Relaxed structures from a DFT study of these cases:
- a top Zn atom (originally bonded to 3 O) carrying 1 hfac (the surface has 1 H on its O atoms) on bare wurtzite ZnO(10-10)
- the reaction Zn* + Hhfac(g) → Zn(hfac)* + H* (on O) at a top Zn atom (originally bonded to 3 O) on bare wurtzite ZnO(10-10)

They can include metastable forms and reference structures, such as a clean host or a free molecule. Learned potentials proposed many of the starting structures, and made any amorphous part.

A slab (C5F6H2O66Zn64), relaxed in r2SCAN+rVV10 with the first 64 atoms held:
143
Lattice="12.232 0 0 -5.4269 10.9622 0 0 0 30" pbc="T T F"
O 2.527 0.332 6
O 8.643 0.332 6
O 4.228 3.072 6
O 10.344 3.072 6
O -0.187 5.813 6
O 5.929 5.813 6
O 1.514 8.554 6
O 7.63 8.554 6
Zn 0.992 1.289 6.344
Zn 7.108 1.289 6.344
Zn 2.693 4.03 6.344
Zn 8.809 4.03 6.344
Zn -1.722 6.77 6.344
Zn 4.394 6.77 6.344
Zn -0.02 9.511 6.344
Zn 6.096 9.511 6.344
Zn 3.892 1.382 6.815
Zn 10.008 1.382 6.815
Zn -0.522 4.123 6.815
Zn 5.593 4.123 6.815
Zn 1.179 6.863 6.815
Zn 7.295 6.863 6.815
Zn -3.236 9.604 6.815
Zn 2.88 9.604 6.815
O 5.562 0.35 6.964
O 11.678 0.35 6.964
O 1.147 3.091 6.964
O 7.263 3.091 6.964
O 2.848 5.832 6.964
O 8.964 5.832 6.964
O -1.566 8.572 6.964
O 4.55 8.572 6.964
O 3.349 1.715 8.765
O 9.465 1.715 8.765
O -1.066 4.455 8.765
O 5.05 4.455 8.765
O 0.635 7.196 8.765
O 6.751 7.196 8.765
O -3.779 9.936 8.765
O 2.336 9.936 8.765
Zn 6.102 0.01 8.878
Zn 12.218 0.01 8.878
Zn 1.687 2.75 8.878
Zn 7.803 2.75 8.878
Zn 3.389 5.491 8.878
Zn 9.505 5.491 8.878
Zn -1.026 8.231 8.878
Zn 5.09 8.231 8.878
Zn 3.021 0.02 9.675
Zn 9.136 0.02 9.675
Zn 4.722 2.76 9.675
Zn 10.838 2.76 9.675
Zn 0.307 5.501 9.675
Zn 6.423 5.501 9.675
Zn 2.008 8.242 9.675
Zn 8.124 8.242 9.675
O 0.285 1.722 9.758
O 6.401 1.722 9.758
O 1.986 4.463 9.758
O 8.102 4.463 9.758
O -2.428 7.203 9.758
O 3.688 7.203 9.758
O -0.727 9.944 9.758
O 5.389 9.944 9.758
O 7.59 8.574 11.536
O 2.503 0.339 11.568
O 8.595 0.356 11.556
Zn 0.829 1.39 11.637
O 4.219 3.095 11.582
O 10.313 3.095 11.563
Zn 2.539 4.131 11.642
Zn 8.622 4.119 11.632
O -0.203 5.826 11.567
O 5.901 5.825 11.553
Zn -1.873 6.866 11.609
Zn 4.228 6.859 11.633
O 1.463 8.567 11.562
Zn -0.207 9.623 11.636
Zn 5.918 9.612 11.636
Zn 6.913 1.397 11.652
Zn 9.999 1.379 12.442
Zn -0.511 4.11 12.441
Zn 1.197 6.856 12.447
Zn 7.301 6.868 12.447
Zn 2.86 9.611 12.44
O 11.67 0.354 12.531
Zn 3.891 1.38 12.464
Zn 5.614 4.146 12.505
O 8.982 5.836 12.517
O -1.582 8.551 12.548
O 4.519 8.573 12.517
Zn -3.269 9.585 12.467
O 5.553 0.334 12.574
O 1.155 3.089 12.553
O 7.265 3.083 12.562
O 2.854 5.826 12.574
O 6.785 7.187 14.285
O -3.774 9.888 14.344
O 3.362 1.698 14.386
O 9.452 1.712 14.354
O -1.08 4.497 14.362
O 5.112 4.478 14.414
Zn 9.418 5.44 14.386
O 0.601 7.2 14.374
Zn 5.102 8.197 14.418
Zn -1.03 8.296 14.418
O 2.323 9.935 14.361
Zn 0.008 0.017 14.461
Zn 6.071 0.006 14.534
Zn 1.698 2.741 14.502
Zn 7.774 2.764 14.522
Zn 3.433 5.485 14.521
Zn 0.52 5.371 14.939
Zn -1.245 2.671 14.965
Zn 4.893 2.677 15.007
Zn 2.18 8.129 14.969
Zn -2.293 10.865 15.036
Zn 3.895 10.863 14.957
O 5.439 9.897 15.247
O 0.298 1.715 15.282
O 6.422 1.693 15.336
O 2.047 4.436 15.316
O 8.141 4.445 15.325
Zn 6.559 5.479 15.287
O -2.506 7.23 15.344
O 3.732 7.201 15.314
Zn 7.945 8.27 15.377
O -0.731 9.908 15.359
H -2.271 7.06 16.264
O 6.731 6.704 16.908
O -4.39 9.299 17.062
F 4.606 5.21 17.343
C 5.861 7.209 17.671
C 6.845 9.442 17.813
F 11.036 0.51 17.923
F 0.948 0.643 18.221
C 4.758 6.259 18.171
C 5.869 8.506 18.165
F 3.573 6.855 18.318
C 6.686 10.845 18.438
H 5.077 8.815 18.832
F 5.114 5.765 19.372
F 6.493 10.761 19.767

A slab (C5F6H2O66Zn64), relaxed in r2SCAN+rVV10 with the first 64 atoms held:
143
Lattice="12.232 0 0 -5.4269 10.9622 0 0 0 30" pbc="T T F"
O 2.527 0.332 6
O 8.643 0.332 6
O 4.228 3.072 6
O 10.344 3.072 6
O -0.187 5.813 6
O 5.929 5.813 6
O 1.514 8.554 6
O 7.63 8.554 6
Zn 0.992 1.289 6.344
Zn 7.108 1.289 6.344
Zn 2.693 4.03 6.344
Zn 8.809 4.03 6.344
Zn -1.722 6.77 6.344
Zn 4.394 6.77 6.344
Zn -0.02 9.511 6.344
Zn 6.096 9.511 6.344
Zn 3.892 1.382 6.815
Zn 10.008 1.382 6.815
Zn -0.522 4.123 6.815
Zn 5.593 4.123 6.815
Zn 1.179 6.863 6.815
Zn 7.295 6.863 6.815
Zn -3.236 9.604 6.815
Zn 2.88 9.604 6.815
O 5.562 0.35 6.964
O 11.678 0.35 6.964
O 1.147 3.091 6.964
O 7.263 3.091 6.964
O 2.848 5.832 6.964
O 8.964 5.832 6.964
O -1.566 8.572 6.964
O 4.55 8.572 6.964
O 3.349 1.715 8.765
O 9.465 1.715 8.765
O -1.066 4.455 8.765
O 5.05 4.455 8.765
O 0.635 7.196 8.765
O 6.751 7.196 8.765
O -3.779 9.936 8.765
O 2.336 9.936 8.765
Zn 6.102 0.01 8.878
Zn 12.218 0.01 8.878
Zn 1.687 2.75 8.878
Zn 7.803 2.75 8.878
Zn 3.389 5.491 8.878
Zn 9.505 5.491 8.878
Zn -1.026 8.231 8.878
Zn 5.09 8.231 8.878
Zn 3.021 0.02 9.675
Zn 9.136 0.02 9.675
Zn 4.722 2.76 9.675
Zn 10.838 2.76 9.675
Zn 0.307 5.501 9.675
Zn 6.423 5.501 9.675
Zn 2.008 8.242 9.675
Zn 8.124 8.242 9.675
O 0.285 1.722 9.758
O 6.401 1.722 9.758
O 1.986 4.463 9.758
O 8.102 4.463 9.758
O -2.428 7.203 9.758
O 3.688 7.203 9.758
O -0.727 9.944 9.758
O 5.389 9.944 9.758
O 7.589 8.574 11.535
O 2.502 0.339 11.568
O 8.595 0.356 11.556
Zn 0.828 1.389 11.638
O 4.219 3.095 11.583
O 10.312 3.094 11.563
Zn 2.538 4.131 11.643
Zn 8.621 4.118 11.632
O -0.203 5.825 11.566
O 5.901 5.825 11.553
Zn -1.873 6.866 11.609
Zn 4.227 6.86 11.634
O 1.463 8.568 11.561
Zn -0.207 9.623 11.637
Zn 5.918 9.612 11.637
Zn 6.912 1.397 11.652
Zn 9.998 1.378 12.443
Zn -0.511 4.109 12.439
Zn 1.197 6.857 12.446
Zn 7.3 6.868 12.446
Zn 2.859 9.612 12.44
O 11.669 0.354 12.533
Zn 3.89 1.381 12.465
Zn 5.613 4.147 12.505
O 8.981 5.835 12.515
O -1.583 8.551 12.547
O 4.519 8.574 12.519
Zn -3.269 9.585 12.466
O 5.551 0.334 12.574
O 1.154 3.089 12.553
O 7.264 3.083 12.561
O 2.854 5.826 12.573
O 6.785 7.187 14.285
O -3.775 9.889 14.342
O 3.36 1.699 14.387
O 9.45 1.71 14.354
O -1.081 4.496 14.359
O 5.112 4.48 14.414
Zn 9.417 5.439 14.384
O 0.6 7.201 14.372
Zn 5.102 8.198 14.421
Zn -1.03 8.297 14.417
O 2.321 9.935 14.361
Zn 0.007 0.016 14.465
Zn 6.069 0.007 14.536
Zn 1.695 2.741 14.504
Zn 7.773 2.763 14.522
Zn 3.433 5.486 14.522
Zn 0.518 5.372 14.936
Zn -1.248 2.672 14.964
Zn 4.89 2.68 15.008
Zn 2.179 8.129 14.969
Zn -2.294 10.866 15.037
Zn 3.895 10.86 14.959
O 0.295 1.715 15.285
O 6.418 1.695 15.337
O 2.045 4.437 15.315
O 8.142 4.443 15.325
Zn 6.561 5.48 15.286
O -2.504 7.228 15.341
O 3.731 7.202 15.316
O 5.44 9.897 15.253
Zn 7.948 8.269 15.375
O -0.733 9.909 15.359
H -2.269 7.058 16.262
O 6.75 6.71 16.906
O -4.367 9.302 17.059
F 4.624 5.222 17.34
C 5.886 7.214 17.676
C 6.877 9.443 17.823
F 11.076 0.513 17.966
F 0.993 0.638 18.233
C 4.782 6.264 18.175
C 5.899 8.509 18.175
F 3.601 6.864 18.331
C 6.732 10.842 18.46
H 5.113 8.818 18.848
F 5.143 5.76 19.37
F 6.56 10.749 19.791

A slab (C5F6H2O66Zn64), relaxed in r2SCAN+rVV10 with the first 64 atoms held:
143
Lattice="12.232 0 0 -5.4269 10.9622 0 0 0 30" pbc="T T F"
O 2.527 0.332 6
O 8.643 0.332 6
O 4.228 3.072 6
O 10.344 3.072 6
O -0.187 5.813 6
O 5.929 5.813 6
O 1.514 8.554 6
O 7.63 8.554 6
Zn 0.992 1.289 6.344
Zn 7.108 1.289 6.344
Zn 2.693 4.03 6.344
Zn 8.809 4.03 6.344
Zn -1.722 6.77 6.344
Zn 4.394 6.77 6.344
Zn -0.02 9.511 6.344
Zn 6.096 9.511 6.344
Zn 3.892 1.382 6.815
Zn 10.008 1.382 6.815
Zn -0.522 4.123 6.815
Zn 5.593 4.123 6.815
Zn 1.179 6.863 6.815
Zn 7.295 6.863 6.815
Zn -3.236 9.604 6.815
Zn 2.88 9.604 6.815
O 5.562 0.35 6.964
O 11.678 0.35 6.964
O 1.147 3.091 6.964
O 7.263 3.091 6.964
O 2.848 5.832 6.964
O 8.964 5.832 6.964
O -1.566 8.572 6.964
O 4.55 8.572 6.964
O 3.349 1.715 8.765
O 9.465 1.715 8.765
O -1.066 4.455 8.765
O 5.05 4.455 8.765
O 0.635 7.196 8.765
O 6.751 7.196 8.765
O -3.779 9.936 8.765
O 2.336 9.936 8.765
Zn 6.102 0.01 8.878
Zn 12.218 0.01 8.878
Zn 1.687 2.75 8.878
Zn 7.803 2.75 8.878
Zn 3.389 5.491 8.878
Zn 9.505 5.491 8.878
Zn -1.026 8.231 8.878
Zn 5.09 8.231 8.878
Zn 3.021 0.02 9.675
Zn 9.136 0.02 9.675
Zn 4.722 2.76 9.675
Zn 10.838 2.76 9.675
Zn 0.307 5.501 9.675
Zn 6.423 5.501 9.675
Zn 2.008 8.242 9.675
Zn 8.124 8.242 9.675
O 0.285 1.722 9.758
O 6.401 1.722 9.758
O 1.986 4.463 9.758
O 8.102 4.463 9.758
O -2.428 7.203 9.758
O 3.688 7.203 9.758
O -0.727 9.944 9.758
O 5.389 9.944 9.758
O 7.592 8.575 11.538
O 2.5 0.335 11.57
O 8.596 0.353 11.554
Zn 0.825 1.386 11.64
O 4.218 3.092 11.58
O 10.312 3.092 11.564
Zn 2.541 4.133 11.641
Zn 8.623 4.118 11.632
O -0.204 5.83 11.563
O 5.901 5.827 11.553
Zn -1.875 6.87 11.61
Zn 4.228 6.864 11.636
O 1.464 8.569 11.562
Zn -0.209 9.622 11.637
Zn 5.919 9.612 11.637
Zn 6.913 1.394 11.65
Zn 10.001 1.373 12.439
Zn -0.509 4.112 12.432
Zn 1.197 6.857 12.445
Zn 7.299 6.87 12.449
Zn 2.861 9.61 12.44
O 11.671 0.348 12.542
Zn 3.89 1.378 12.463
O 1.155 3.091 12.544
Zn 5.613 4.144 12.497
O 8.979 5.837 12.511
O 4.524 8.576 12.53
Zn -3.275 9.587 12.48
O 5.552 0.334 12.574
O 7.263 3.082 12.556
O 2.855 5.828 12.571
O -1.586 8.555 12.551
O -1.079 4.506 14.348
O 6.789 7.189 14.292
O 3.357 1.695 14.384
O 9.447 1.7 14.35
O 5.105 4.474 14.404
Zn 9.419 5.445 14.38
O 0.604 7.201 14.37
Zn 5.108 8.202 14.435
Zn -1.026 8.294 14.419
O -3.779 9.89 14.363
O 2.328 9.936 14.361
Zn 0.003 0.018 14.484
Zn 6.075 0.007 14.534
Zn 1.698 2.745 14.492
Zn 7.772 2.755 14.514
Zn 3.433 5.491 14.521
Zn -1.259 2.684 14.943
Zn 0.521 5.371 14.935
Zn 4.887 2.675 15.004
Zn 2.18 8.13 14.969
Zn -2.286 10.862 15.038
Zn 3.904 10.852 14.96
O 0.285 1.733 15.259
O 6.417 1.695 15.337
O 2.048 4.437 15.312
O 8.146 4.436 15.309
Zn 6.558 5.463 15.264
O -2.494 7.224 15.337
O 3.732 7.204 15.318
O 5.448 9.894 15.292
Zn 7.951 8.264 15.386
O -0.724 9.907 15.357
H -2.266 7.062 16.261
O 6.724 6.636 16.905
O -4.259 9.148 17.142
F 4.567 5.198 17.357
C 5.909 7.133 17.724
F 0.496 0.661 17.978
C 7.05 9.273 17.993
C 4.763 6.222 18.203
C 6.017 8.392 18.307
F 3.608 6.875 18.354
C -5.076 10.579 18.798
H 5.284 8.693 19.039
F 5.09 5.694 19.397
F -3.996 10.527 19.596
F 6.086 10.806 19.573

A slab (C5F6H2O66Zn64), relaxed in r2SCAN+rVV10 with the first 64 atoms held:
143
Lattice="12.232 0 0 -5.4269 10.9622 0 0 0 30" pbc="T T F"
O 2.527 0.332 6
O 8.643 0.332 6
O 4.228 3.072 6
O 10.344 3.072 6
O -0.187 5.813 6
O 5.929 5.813 6
O 1.514 8.554 6
O 7.63 8.554 6
Zn 0.992 1.289 6.344
Zn 7.108 1.289 6.344
Zn 2.693 4.03 6.344
Zn 8.809 4.03 6.344
Zn -1.722 6.77 6.344
Zn 4.394 6.77 6.344
Zn -0.02 9.511 6.344
Zn 6.096 9.511 6.344
Zn 3.892 1.382 6.815
Zn 10.008 1.382 6.815
Zn -0.522 4.123 6.815
Zn 5.593 4.123 6.815
Zn 1.179 6.863 6.815
Zn 7.295 6.863 6.815
Zn -3.236 9.604 6.815
Zn 2.88 9.604 6.815
O 5.562 0.35 6.964
O 11.678 0.35 6.964
O 1.147 3.091 6.964
O 7.263 3.091 6.964
O 2.848 5.832 6.964
O 8.964 5.832 6.964
O -1.566 8.572 6.964
O 4.55 8.572 6.964
O 3.349 1.715 8.765
O 9.465 1.715 8.765
O -1.066 4.455 8.765
O 5.05 4.455 8.765
O 0.635 7.196 8.765
O 6.751 7.196 8.765
O -3.779 9.936 8.765
O 2.336 9.936 8.765
Zn 6.102 0.01 8.878
Zn 12.218 0.01 8.878
Zn 1.687 2.75 8.878
Zn 7.803 2.75 8.878
Zn 3.389 5.491 8.878
Zn 9.505 5.491 8.878
Zn -1.026 8.231 8.878
Zn 5.09 8.231 8.878
Zn 3.021 0.02 9.675
Zn 9.136 0.02 9.675
Zn 4.722 2.76 9.675
Zn 10.838 2.76 9.675
Zn 0.307 5.501 9.675
Zn 6.423 5.501 9.675
Zn 2.008 8.242 9.675
Zn 8.124 8.242 9.675
O 0.285 1.722 9.758
O 6.401 1.722 9.758
O 1.986 4.463 9.758
O 8.102 4.463 9.758
O -2.428 7.203 9.758
O 3.688 7.203 9.758
O -0.727 9.944 9.758
O 5.389 9.944 9.758
O 5.896 5.824 11.542
O 2.5 0.344 11.572
O 8.6 0.352 11.557
Zn 0.819 1.388 11.639
O 4.222 3.094 11.572
O 10.313 3.088 11.564
Zn 2.542 4.126 11.639
Zn 8.625 4.118 11.629
O -0.211 5.831 11.562
Zn -1.881 6.87 11.613
Zn 4.228 6.862 11.636
O 1.467 8.574 11.562
O 7.589 8.562 11.555
Zn -0.201 9.629 11.634
Zn 5.917 9.609 11.638
Zn 6.919 1.399 11.652
Zn -0.511 4.113 12.433
Zn 1.202 6.853 12.432
Zn 2.869 9.608 12.444
O 11.668 0.347 12.548
Zn 3.897 1.39 12.458
Zn 9.994 1.379 12.453
O 1.151 3.087 12.545
Zn 5.623 4.143 12.499
O 8.973 5.838 12.514
Zn 7.277 6.848 12.467
O -1.588 8.564 12.541
O 4.529 8.571 12.534
Zn -3.27 9.595 12.458
O 5.555 0.338 12.575
O 7.278 3.08 12.567
O 2.851 5.824 12.554
O -1.09 4.494 14.348
O 6.762 7.14 14.321
O 0.608 7.201 14.35
O 3.366 1.721 14.378
O 9.444 1.712 14.368
O 5.112 4.479 14.371
Zn 9.402 5.422 14.38
Zn 5.099 8.183 14.447
Zn -0.993 8.31 14.396
O -3.756 9.918 14.372
O 2.336 9.947 14.364
Zn -0.006 0.025 14.484
Zn 6.094 0.03 14.533
Zn 1.691 2.746 14.495
Zn 7.768 2.79 14.541
Zn 3.439 5.47 14.5
Zn 0.504 5.38 14.928
Zn -1.248 2.678 14.959
Zn 4.894 2.711 15.02
Zn 2.164 8.142 14.969
Zn -2.237 10.896 15.01
Zn 3.913 10.857 14.971
Zn 8.044 8.263 15.228
O 0.293 1.723 15.288
O 6.416 1.711 15.348
O 2.032 4.443 15.288
O -2.439 7.214 15.291
O 3.699 7.192 15.287
O 5.453 9.881 15.285
O 8.12 4.475 15.353
Zn 6.524 5.494 15.404
O -0.705 9.913 15.354
H -2.272 7.066 16.23
O 7.417 7.714 17.004
O 5.455 5.572 17.068
F -4.539 10.324 17.29
C 4.884 6.448 17.747
C 6.503 8.298 17.663
F 3.201 4.787 18.05
F 2.534 6.849 18.023
C 5.304 7.749 18.072
C 6.836 9.722 18.139
F 5.767 10.507 18.279
C 3.54 6.023 18.387
H 4.638 8.356 18.669
F -4.778 9.657 19.334
F 3.626 6.085 19.73
